Relaxed surfaces of Sc3S4 (R-3m)

Miller indices refer to the conventional cell with roughly a = 3.7 Å, c = 35.9 Å. A slab's termination, or an adsorbate's site, needn't be the most stable one. Unless it was free, the lattice is the bulk crystal's, which may come from another functional.

A (0001) slab (4 S and 3 Sc atoms), relaxed in r2SCAN:
7
Lattice="3.7036 0 0 -1.8518 3.2074 0 0 0 23.8194" pbc="T T F"
S 0 0 7.452
Sc 0 2.138 8.687
S 1.852 1.069 10.394
Sc 0 0 11.91
S 0 2.138 13.425
Sc 1.852 1.069 15.132
S 0 0 16.367
